Relaxed structures: P21/c La2Si2O7(011) on P-43m Cu3NbSe4(110)

1 cell of La2Si2O7(011) on 2 of Cu3NbSe4(110), with [100] along [001]; the film is strained by +3.7% and +0.7% in the plane and −1.6% along its normal. The learned potential PET-MAD placed the film on the substrate, for up to three pairs of terminations. DFT then relaxed up to 6 Å on each side of the interface, with the rest of the substrate held and the rest of the film rigid, and the same atoms of each slab alone.

The interface (36 Cu, 24 La, 12 Nb, 84 O, 48 Se and 24 Si atoms), relaxed in r2SCAN+rVV10:
228
Lattice="5.6223 0 0 0 15.9021 0 0 0 60.48" pbc="T T F"
Se 4.296 0.237 7.442
Se 4.296 8.188 7.442
Cu 3.053 2.118 7.936
Cu 3.053 10.069 7.936
Se 1.396 5.998 9.413
Nb 2.812 7.944 9.411
Se 1.396 13.949 9.413
Nb 2.812 15.895 9.411
Cu 0.006 0.035 9.459
Cu 0.006 7.986 9.459
Se 1.383 2.058 9.551
Se 1.383 10.009 9.551
Se 4.225 3.978 11.427
Cu 2.759 5.951 11.408
Se 4.208 7.911 11.426
Se 4.225 11.929 11.427
Cu 2.759 13.902 11.408
Se 4.208 15.862 11.426
Cu 2.852 1.959 11.471
Cu 2.852 9.911 11.471
Se 1.397 1.975 13.423
Cu 0 3.976 13.423
Nb 2.811 3.976 13.423
Se 1.397 5.976 13.423
Se 1.397 9.926 13.423
Cu 0 11.927 13.423
Nb 2.811 11.927 13.423
Se 1.397 13.927 13.423
Se 4.226 0 15.398
Cu 2.811 1.988 15.411
Se 4.226 3.976 15.423
Cu 2.811 5.963 15.411
Se 4.226 7.951 15.398
Cu 2.811 9.939 15.411
Se 4.226 11.927 15.423
Cu 2.811 13.914 15.411
Cu 0 0 17.398
Nb 2.811 0 17.398
Se 1.397 2 17.398
Se 1.397 5.951 17.398
Cu 0 7.951 17.398
Nb 2.811 7.951 17.398
Se 1.397 9.951 17.398
Se 1.397 13.902 17.398
Se 4.226 0 19.399
Cu 2.811 1.988 19.386
Se 4.226 3.976 19.374
Cu 2.811 5.963 19.386
Se 4.226 7.951 19.399
Cu 2.811 9.939 19.386
Se 4.226 11.927 19.374
Cu 2.811 13.914 19.386
Se 1.397 1.975 21.374
Cu 0 3.976 21.374
Nb 2.811 3.976 21.374
Se 1.397 5.976 21.374
Se 1.397 9.926 21.374
Cu 0 11.927 21.374
Nb 2.811 11.927 21.374
Se 1.397 13.927 21.374
Se 4.226 0 23.349
Se 4.226 7.951 23.349
Cu 2.811 1.988 23.362
Se 4.226 3.976 23.374
Cu 2.811 5.963 23.362
Cu 2.811 9.939 23.362
Se 4.226 11.927 23.374
Cu 2.811 13.914 23.362
Cu 0 0 25.35
Nb 2.811 0 25.35
Se 1.397 2 25.35
Se 1.397 5.951 25.35
Cu 0 7.951 25.35
Nb 2.811 7.951 25.35
Se 1.397 9.951 25.35
Se 1.397 13.902 25.35
Cu 2.865 2.007 27.295
Se 4.276 3.999 27.253
Cu 2.877 5.97 27.307
Se 4.235 7.98 27.344
Se 4.176 11.898 27.319
Cu 2.814 13.899 27.328
Se 4.235 15.893 27.345
Cu 2.738 9.919 27.362
Cu 0.129 4.056 29.189
Se 1.458 2.025 29.266
Nb 2.93 3.985 29.304
Se 1.347 9.936 29.347
Nb 2.757 11.902 29.327
Cu 5.578 11.921 29.303
Se 1.345 13.956 29.272
Se 1.582 6.075 29.388
Cu 2.911 13.961 31.02
Cu 3.253 6.032 31.098
Se 4.421 3.994 31.174
Se 4.163 11.982 31.298
La 1.024 0.886 32.312
O 2.812 15.234 32.425
La 0.601 6.901 32.578
O 3.697 7.123 32.632
O 0.995 8.916 33.135
O 5.376 14.886 33.07
O 5.026 2.041 33.289
La 1.068 12.824 33.53
O 2.308 2.229 33.686
O 2.11 5.404 33.72
Si 3.859 14.913 33.686
O 4.956 5.321 33.905
Si 3.545 6.125 33.955
O 5.311 10.994 34.23
Si 3.77 1.848 34.307
O 3.301 13.546 34.33
Si 0.921 9.943 34.381
O 2.213 10.936 34.514
O 3.703 0.257 34.724
La 0.798 3.838 35.134
O 3.535 6.818 35.445
O 4.164 2.748 35.579
O 0.313 13.254 35.571
O 0.776 9.012 35.716
La 3.785 11.903 36.08
O 1.012 15.531 36.645
O 1.355 2.276 36.83
O 2.317 4.829 36.776
Si 3.536 5.915 36.827
Si 0.781 13.946 36.95
O 4.944 5.112 37.09
Si 0.804 9.492 37.261
Si 1.03 0.912 37.621
O 5.192 10.546 37.588
O 2.134 13.264 37.553
O 2.183 10.254 37.687
La 3.652 2.839 37.801
O 5.157 13.654 37.966
O 3.156 6.81 38.121
O 0.469 8.231 38.201
O 5.274 1.049 38.474
O 2.269 0.818 38.71
La 0.926 5.931 38.892
La 3.77 8.85 39.025
La 0.852 11.893 39.363
La 3.697 14.812 39.498
O 2.353 4.029 39.679
O 4.971 3.795 39.91
O 4.145 12.512 40.182
O 1.469 13.932 40.268
O 5.088 7.088 40.422
La 0.97 2.007 40.59
O 2.439 10.487 40.701
Si 3.592 3.936 40.784
O 2.483 7.445 40.81
O 5.071 10.208 40.801
Si 3.824 11.247 41.128
O 5.27 15.676 41.21
Si 3.853 6.818 41.452
Si 1.032 14.855 41.517
O 3.221 2.613 41.627
O 2.283 15.89 41.664
O 3.638 5.234 41.753
La 0.907 8.73 42.217
O 3.806 11.671 42.691
O 0.325 2.143 42.762
O 4.333 7.58 42.79
O 0.84 13.957 42.857
La 3.746 0.995 43.33
O 1.016 4.49 43.8
O 1.435 7.11 43.916
O 2.373 9.732 43.888
Si 3.621 10.773 44.032
Si 0.801 2.907 44.099
O 5.007 9.954 44.336
Si 0.826 14.381 44.42
O 2.173 2.282 44.742
O 5.204 15.424 44.747
Si 1.061 5.792 44.764
O 2.212 15.138 44.849
La 3.682 7.723 44.963
O 5.187 2.635 45.128
O 3.186 11.694 45.283
O 0.499 13.115 45.363
O 5.304 5.933 45.636
O 2.299 5.701 45.871
La 0.956 10.814 46.053
La 3.8 13.733 46.187
La 0.882 0.875 46.524
La 3.726 3.793 46.66
O 2.382 8.912 46.84
O 5.001 8.679 47.072
O 4.175 1.494 47.343
O 1.499 2.914 47.43
O 5.118 11.972 47.584
La 0.999 6.89 47.752
Si 3.622 8.82 47.946
O 2.469 15.371 47.863
O 2.513 12.329 47.972
O 5.1 15.091 47.963
Si 3.853 0.229 48.291
O 5.33 4.655 48.413
Si 3.871 11.682 48.592
Si 1.101 3.828 48.699
O 2.333 4.9 48.742
O 3.306 7.443 48.709
O 3.651 10.099 48.915
La 0.882 13.74 49.488
O 3.894 0.662 49.847
O 0.49 7.003 50.031
O 4.334 12.371 49.972
O 1.026 2.952 50.067
La 3.864 5.817 50.39
O 1 9.46 50.872
O 2.49 14.625 51.046
O 1.412 12.095 51.13
Si 3.767 15.632 51.188
Si 1.017 7.866 51.28
O 5.016 14.607 51.365
Si 1.046 3.565 51.605
O 5.319 4.494 51.689
O 2.558 7.531 51.744
O 2.514 4.234 51.818
Si 1.009 10.737 51.896
La 3.601 12.715 52.007
O 3.629 0.753 52.426
O 5.578 7.689 52.507
O 5.161 10.789 52.617
O 0.736 2.467 52.747
La 4.074 2.777 52.92
O 2.253 10.547 52.958
La 3.832 8.896 53.1

The strained slab of P21/c La2Si2O7(011) alone (24 La, 84 O and 24 Si atoms), relaxed in r2SCAN+rVV10:
132
Lattice="5.6223 0 0 0 15.9021 0 0 0 34.56" pbc="T T F"
La 0.521 6.967 7.065
O 2.277 15.016 7.207
O 3.887 7.345 7.297
O 5.057 14.633 7.504
O 0.992 8.993 7.598
O 5.077 2.108 7.809
La 1.048 12.828 7.958
Si 3.592 14.813 8.145
O 2.08 5.622 8.245
O 4.879 5.287 8.345
O 2.3 2.4 8.372
Si 3.565 6.261 8.449
La 0.876 0.474 8.543
O 5.248 11.012 8.727
Si 3.794 1.969 8.776
Si 0.87 9.969 8.872
O 2.155 10.969 9.017
O 3.676 0.299 9.09
O 3.117 13.561 9.055
La 0.794 4.013 9.606
O 3.616 6.846 9.995
O 0.279 13.382 10.004
O 4.317 2.639 10.155
O 0.752 9.043 10.214
La 3.747 11.87 10.564
O 0.992 15.571 11.109
O 1.394 2.232 11.229
O 2.367 4.83 11.288
Si 3.572 5.935 11.344
Si 0.765 13.949 11.426
O 4.978 5.126 11.621
Si 0.81 9.517 11.761
O 2.114 13.292 12.04
Si 1.042 0.951 12.129
O 5.209 10.576 12.109
O 2.193 10.279 12.191
La 3.663 2.864 12.305
O 5.168 13.679 12.47
O 3.166 6.835 12.625
O 0.48 8.256 12.705
O 5.285 1.074 12.978
O 2.28 0.843 13.213
La 0.937 5.955 13.395
La 3.781 8.874 13.528
La 0.863 11.918 13.866
La 3.707 14.836 14.001
O 2.363 4.053 14.182
O 4.982 3.82 14.414
O 4.156 12.537 14.685
O 1.48 13.957 14.772
O 5.099 7.113 14.925
La 0.98 2.031 15.093
O 2.45 10.512 15.204
Si 3.603 3.961 15.288
O 2.494 7.47 15.314
O 5.081 10.233 15.305
Si 3.835 11.272 15.631
O 5.281 15.7 15.714
Si 3.864 6.843 15.956
Si 1.043 14.879 16.02
O 3.232 2.638 16.13
O 2.294 0.013 16.168
O 3.649 5.259 16.256
La 0.917 8.755 16.721
O 3.817 11.696 17.195
O 0.335 2.167 17.265
O 4.344 7.604 17.294
O 0.851 13.982 17.361
La 3.757 1.02 17.834
O 1.026 4.515 18.303
O 1.446 7.135 18.42
O 2.384 9.757 18.391
Si 3.632 10.798 18.535
Si 0.812 2.931 18.603
O 5.017 9.979 18.84
Si 0.837 14.405 18.924
O 2.184 2.307 19.245
Si 1.072 5.817 19.268
O 5.215 15.449 19.25
O 2.223 15.163 19.352
La 3.692 7.748 19.467
O 5.198 2.66 19.631
O 3.196 11.718 19.786
O 0.51 13.139 19.866
O 5.314 5.958 20.14
O 2.309 5.726 20.375
La 0.966 10.839 20.557
La 3.811 13.758 20.69
La 0.893 0.899 21.028
La 3.737 3.818 21.163
O 2.393 8.937 21.344
O 5.012 8.704 21.575
O 4.186 1.519 21.847
O 1.51 2.938 21.933
O 5.128 11.997 22.087
La 1.01 6.915 22.255
Si 3.632 8.844 22.449
O 2.48 15.395 22.366
O 2.523 12.353 22.475
O 5.111 15.116 22.466
Si 3.864 0.254 22.795
O 5.341 4.68 22.917
Si 3.882 11.706 23.096
Si 1.112 3.852 23.202
O 2.344 4.924 23.245
O 3.316 7.468 23.212
O 3.662 10.124 23.418
La 0.893 13.764 23.991
O 3.905 0.687 24.351
O 0.501 7.028 24.534
O 4.345 12.396 24.476
O 1.036 2.977 24.57
La 3.875 5.841 24.893
O 1.01 9.485 25.375
O 2.501 14.65 25.55
O 1.422 12.12 25.633
Si 3.778 15.656 25.691
Si 1.028 7.89 25.783
O 5.026 14.632 25.869
Si 1.056 3.59 26.108
O 5.33 4.519 26.193
O 2.569 7.556 26.247
O 2.525 4.259 26.321
Si 1.02 10.761 26.4
La 3.611 12.74 26.51
O 3.639 0.778 26.93
O 5.589 7.714 27.01
O 5.172 10.814 27.121
O 0.746 2.492 27.251
La 4.085 2.802 27.424
O 2.263 10.572 27.462
La 3.843 8.921 27.603
